Relaxed surfaces of SrLa2Cu6 (P6/mmm)

Miller indices refer to the conventional cell with roughly a = 7.5 Å, c = 4.0 Å. A slab's termination, or an adsorbate's site, needn't be the most stable one. Unless it was free, the lattice is the bulk crystal's, which may come from another functional.

A (0001) slab with Cu6Sr6 beyond the crystal's formula (Cu18La4Sr8), relaxed in r2SCAN:
30
Lattice="7.4181 0 0 -3.7091 6.4243 0 0 0 27.5672" pbc="T T F"
Sr 0 0 7.845
Sr 3.709 2.141 7.836
Sr 0 4.283 7.836
Cu 2.482 0 9.781
Cu 4.936 0 9.781
Cu -1.241 2.15 9.781
Cu 1.241 2.15 9.781
Cu -2.468 4.275 9.781
Cu 2.468 4.275 9.781
Sr 0 0 11.799
La 3.709 2.141 11.809
La 0 4.283 11.809
Cu 2.484 0 13.784
Cu 4.934 0 13.784
Cu -1.242 2.152 13.784
Cu 1.242 2.152 13.784
Cu -2.467 4.273 13.784
Cu 2.467 4.273 13.784
Sr 0 0 15.768
La 3.709 2.141 15.758
La 0 4.283 15.758
Cu 2.482 0 17.787
Cu 4.936 0 17.787
Cu -1.241 2.15 17.787
Cu 1.241 2.15 17.787
Cu -2.468 4.275 17.787
Cu 2.468 4.275 17.787
Sr 0 0 19.723
Sr 3.709 2.141 19.731
Sr 0 4.283 19.731

A (0001) slab with Cu6Sr9 beyond the crystal's formula (Cu36La10Sr14), relaxed in r2SCAN:
60
Lattice="7.4181 0 0 0 12.8485 0 0 0 27.5672" pbc="T T F"
Sr 3.709 2.123 7.82
Sr 0 4.28 7.808
Sr 3.709 6.437 7.824
Sr 0 8.584 7.835
Sr 0 12.827 7.843
La 3.709 10.702 8.151
Cu 2.47 4.276 9.747
Cu 4.948 4.276 9.747
Cu 2.48 0.009 9.779
Cu 4.938 0.009 9.779
Cu 1.24 2.155 9.764
Cu 6.178 2.155 9.764
Cu 1.225 6.417 9.762
Cu 6.193 6.417 9.762
Cu 2.469 8.555 9.776
Cu 4.949 8.555 9.776
Cu 1.24 10.696 9.802
Cu 6.178 10.696 9.802
Sr 0 0.002 11.797
La 3.709 2.152 11.779
La 0 4.284 11.77
Sr 3.709 6.42 11.789
La 0 8.562 11.797
La 3.709 10.7 11.845
Cu 2.485 0 13.784
Cu 4.933 0 13.784
Cu 1.239 2.157 13.768
Cu 6.179 2.157 13.768
Cu 2.464 4.279 13.77
Cu 4.955 4.279 13.77
Cu 1.219 6.424 13.784
Cu 6.199 6.424 13.784
Cu 2.464 8.57 13.798
Cu 4.955 8.57 13.798
Cu 1.239 10.692 13.799
Cu 6.179 10.692 13.799
La 3.709 2.148 15.722
La 0 4.287 15.77
Sr 3.709 6.429 15.778
La 0 8.565 15.797
La 3.709 10.697 15.788
Sr 0 12.847 15.77
Cu 1.24 2.152 17.765
Cu 6.178 2.152 17.765
Cu 2.469 4.293 17.791
Cu 4.949 4.293 17.791
Cu 1.225 6.432 17.805
Cu 6.193 6.432 17.805
Cu 2.47 8.572 17.82
Cu 4.948 8.572 17.82
Cu 1.24 10.694 17.803
Cu 6.178 10.694 17.803
Cu 2.48 12.839 17.788
Cu 4.938 12.839 17.788
La 3.709 2.146 19.416
Sr 0 0.021 19.724
Sr 0 4.265 19.732
Sr 3.709 6.412 19.743
Sr 3.709 10.726 19.747
Sr 0 8.568 19.759

A (0001) slab with Sr6 beyond the crystal's formula (Cu36La12Sr12), relaxed in r2SCAN:
60
Lattice="7.4181 0 0 0 12.8485 0 0 0 27.5672" pbc="T T F"
Sr 3.709 2.127 7.79
Sr 0 4.297 7.79
Sr 3.709 6.458 7.82
Sr 0 12.815 7.82
La 0 8.585 8.145
La 3.709 10.688 8.145
Cu 1.239 2.15 9.732
Cu 6.179 2.15 9.732
Cu 2.47 4.274 9.732
Cu 4.948 4.274 9.732
Cu 2.48 0.009 9.768
Cu 4.938 0.009 9.768
Cu 1.229 6.415 9.768
Cu 6.189 6.415 9.768
Cu 2.469 8.562 9.798
Cu 4.95 8.562 9.798
Cu 1.241 10.711 9.798
Cu 6.178 10.711 9.798
La 3.709 2.149 11.738
La 0 4.275 11.738
Sr 0 0.003 11.789
Sr 3.709 6.421 11.789
La 0 8.569 11.844
La 3.709 10.704 11.844
Cu 1.243 2.15 13.748
Cu 6.175 2.15 13.748
Cu 2.466 4.274 13.748
Cu 4.952 4.274 13.748
Cu 2.488 0 13.784
Cu 4.93 0 13.784
Cu 1.221 6.424 13.784
Cu 6.197 6.424 13.784
Cu 2.466 8.575 13.819
Cu 4.952 8.575 13.819
Cu 1.243 10.698 13.819
Cu 6.175 10.698 13.819
La 3.709 2.145 15.723
La 0 4.28 15.723
Sr 3.709 6.428 15.778
La 0 8.573 15.829
La 3.709 10.699 15.829
Sr 0 12.845 15.778
Cu 1.241 2.138 17.769
Cu 6.178 2.138 17.769
Cu 2.469 4.287 17.769
Cu 4.95 4.287 17.769
Cu 1.229 6.433 17.799
Cu 6.189 6.433 17.799
Cu 2.47 8.574 17.835
Cu 4.948 8.574 17.835
Cu 1.239 10.698 17.835
Cu 6.179 10.698 17.835
Cu 2.48 12.84 17.799
Cu 4.938 12.84 17.799
La 3.709 2.161 19.422
La 0 4.264 19.422
Sr 0 0.034 19.748
Sr 3.709 6.39 19.748
Sr 0 8.551 19.778
Sr 3.709 10.722 19.778

A (0001) slab with La2Sr4 beyond the crystal's formula (Cu36La14Sr10), relaxed in r2SCAN:
60
Lattice="7.4181 0 0 0 12.8485 0 0 0 27.5672" pbc="T T F"
Sr 3.709 2.146 7.791
Sr 3.709 6.443 7.819
Sr 0 12.833 7.813
La 0 4.29 8.101
La 0 8.566 8.132
La 3.709 10.699 8.113
Cu 1.238 2.142 9.74
Cu 6.18 2.142 9.74
Cu 2.479 0.005 9.755
Cu 4.939 0.005 9.755
Cu 2.473 4.275 9.756
Cu 4.945 4.275 9.756
Cu 1.235 6.421 9.771
Cu 6.183 6.421 9.771
Cu 2.47 8.572 9.788
Cu 4.948 8.572 9.788
Cu 1.239 10.714 9.769
Cu 6.179 10.714 9.769
La 3.709 2.144 11.731
Sr 0 0.001 11.787
La 0 4.275 11.79
Sr 3.709 6.425 11.791
La 0 8.572 11.816
La 3.709 10.71 11.81
Cu 2.489 0 13.784
Cu 4.929 0 13.784
Cu 1.246 2.145 13.766
Cu 6.172 2.145 13.766
Cu 2.47 4.268 13.765
Cu 4.948 4.268 13.765
Cu 1.225 6.424 13.784
Cu 6.193 6.424 13.784
Cu 2.47 8.581 13.802
Cu 4.948 8.581 13.802
Cu 1.246 10.703 13.801
Cu 6.172 10.703 13.801
Sr 0 -0.001 15.78
La 3.709 2.138 15.757
La 0 4.277 15.751
Sr 3.709 6.424 15.776
La 0 8.574 15.777
La 3.709 10.705 15.836
Cu 1.239 2.134 17.798
Cu 6.179 2.134 17.798
Cu 2.47 4.277 17.779
Cu 4.948 4.277 17.779
Cu 1.235 6.427 17.796
Cu 6.183 6.427 17.796
Cu 2.473 8.573 17.811
Cu 4.945 8.573 17.811
Cu 1.238 10.707 17.827
Cu 6.18 10.707 17.827
Cu 2.479 12.843 17.812
Cu 4.939 12.843 17.812
La 0 4.283 19.435
La 3.709 2.149 19.454
La 0 8.558 19.466
Sr 3.709 6.406 19.749
Sr 0 0.015 19.754
Sr 3.709 10.703 19.776

A (0001) slab with La2Sr beyond the crystal's formula (Cu18La8Sr4), relaxed in r2SCAN:
30
Lattice="7.4181 0 0 -3.7091 6.4243 0 0 0 27.5672" pbc="T T F"
Sr 0 0 7.816
La 3.709 2.141 8.111
La 0 4.283 8.111
Cu 2.476 0 9.769
Cu 4.942 0 9.769
Cu -1.238 2.144 9.769
Cu 1.238 2.144 9.769
Cu -2.471 4.28 9.769
Cu 2.471 4.28 9.769
Sr 0 0 11.793
La 3.709 2.141 11.8
La 0 4.283 11.8
Cu 2.483 0 13.784
Cu 4.935 0 13.784
Cu -1.242 2.15 13.784
Cu 1.242 2.15 13.784
Cu -2.467 4.274 13.784
Cu 2.467 4.274 13.784
Sr 0 0 15.774
La 3.709 2.141 15.767
La 0 4.283 15.767
Cu 2.476 0 17.798
Cu 4.942 0 17.798
Cu -1.238 2.144 17.798
Cu 1.238 2.144 17.798
Cu -2.471 4.28 17.798
Cu 2.471 4.28 17.798
La 3.709 2.141 19.456
La 0 4.283 19.456
Sr 0 0 19.751

A (0001) slab with La6 beyond the crystal's formula (Cu36La18Sr6), relaxed in r2SCAN:
60
Lattice="7.4181 0 0 0 12.8485 0 0 0 27.5672" pbc="T T F"
Sr 3.709 6.424 7.769
La 0 0 8.135
La 3.709 2.124 8.097
La 0 4.27 8.088
La 0 8.579 8.088
La 3.709 10.725 8.097
Cu 2.474 4.286 9.743
Cu 4.945 4.286 9.743
Cu 1.233 6.424 9.737
Cu 6.185 6.424 9.737
Cu 2.474 8.563 9.743
Cu 4.945 8.563 9.743
Cu 2.475 0 9.791
Cu 4.944 0 9.791
Cu 1.24 2.151 9.773
Cu 6.178 2.151 9.773
Cu 1.24 10.697 9.773
Cu 6.178 10.697 9.773
Sr 0 0 11.839
La 3.709 2.144 11.789
La 0 4.283 11.787
Sr 3.709 6.424 11.771
La 0 8.566 11.787
La 3.709 10.704 11.789
Cu 2.493 0 13.784
Cu 4.925 0 13.784
Cu 1.247 2.165 13.784
Cu 6.171 2.165 13.784
Cu 2.47 4.282 13.784
Cu 4.948 4.282 13.784
Cu 1.223 6.424 13.784
Cu 6.195 6.424 13.784
Cu 2.47 8.567 13.784
Cu 4.948 8.567 13.784
Cu 1.247 10.683 13.784
Cu 6.171 10.683 13.784
Sr 0 0 15.728
La 3.709 2.144 15.779
La 0 4.283 15.78
Sr 3.709 6.424 15.796
La 0 8.566 15.78
La 3.709 10.704 15.779
Cu 2.475 0 17.776
Cu 4.944 0 17.776
Cu 1.24 2.151 17.794
Cu 6.178 2.151 17.794
Cu 2.474 4.286 17.824
Cu 4.945 4.286 17.824
Cu 1.233 6.424 17.83
Cu 6.185 6.424 17.83
Cu 2.474 8.563 17.824
Cu 4.945 8.563 17.824
Cu 1.24 10.697 17.794
Cu 6.178 10.697 17.794
La 0 0 19.432
La 3.709 2.124 19.47
La 0 4.27 19.48
La 0 8.579 19.48
La 3.709 10.725 19.47
Sr 3.709 6.424 19.798
